Relaxed crystal structures

Bi3GaS6 (Cmc21), relaxed in r2SCAN:
{"group": "Cmc2_1", "cell": {"a": 11.054, "b": 13.718, "c": 6.55}, "sites": [["Bi", "4a", 0, 0.1014, 0], ["Bi", "8b", 0.1865, 0.3939, 0.0595], ["Ga", "4a", 0, 0.3026, 0.61], ["S", "4a", 0, 0.281, 0.2694], ["S", "4a", 0, 0.4538, 0.7552], ["S", "8b", 0.1605, 0.0264, 0.283], ["S", "8b", 0.163, 0.2352, 0.7768]]}

BiScSe3 (P21/m), relaxed in r2SCAN:
{"group": "P2_1/m", "cell": {"a": 7.814, "b": 4.014, "c": 9.642, "beta": 92.97}, "sites": [["Bi", "2e", 0.2473, 0.75, 0.4929], ["Sc", "2e", 0.0863, 0.25, 0.1433], ["Se", "2e", 0.792, 0.25, -0.0013], ["Se", "2e", 0.9562, 0.75, 0.3205], ["Se", "2e", 0.3818, 0.25, 0.329]]}
